Relaxed structures from a DFT study of gaseous AlH2(NH2); name: amidodihydridoaluminium

They can include metastable forms and fragments. An ion may have rearranged or come apart. Learned potentials proposed many of the starting structures.

The neutral form of AlH2(NH2) (1 Al, 4 H and 1 N atoms, singlet), relaxed in ωB97X-D3(BJ):
6
pbc="F F F"
Al 0.542 0.051 -0.625
H 0.168 0.963 -1.861
H 1.89 -0.766 -0.509
N -0.615 -0.059 0.709
H -1.503 0.417 0.742
H -0.482 -0.606 1.544

The cation of AlH2(NH2) (1 Al, 4 H and 1 N atoms, charge +1, doublet), relaxed in ωB97X-D3(BJ):
6
pbc="F F F"
Al 0.608 0.17 -0.803
H -0.192 -0.202 -2.085
H 1.967 0.699 -0.261
N -0.558 -0.156 0.738
H -0.631 -1.04 1.252
H -1.194 0.528 1.159

The anion of AlH2(NH2) (1 Al, 4 H and 1 N atoms, charge -1, doublet), relaxed in ωB97X-D3(BJ):
6
pbc="F F F"
Al 0.381 -0.222 -0.783
H 0.242 1.067 -1.774
H 1.926 -0.638 -0.465
N -0.539 0.087 0.807
H -1.51 0.36 0.718
H -0.5 -0.654 1.496
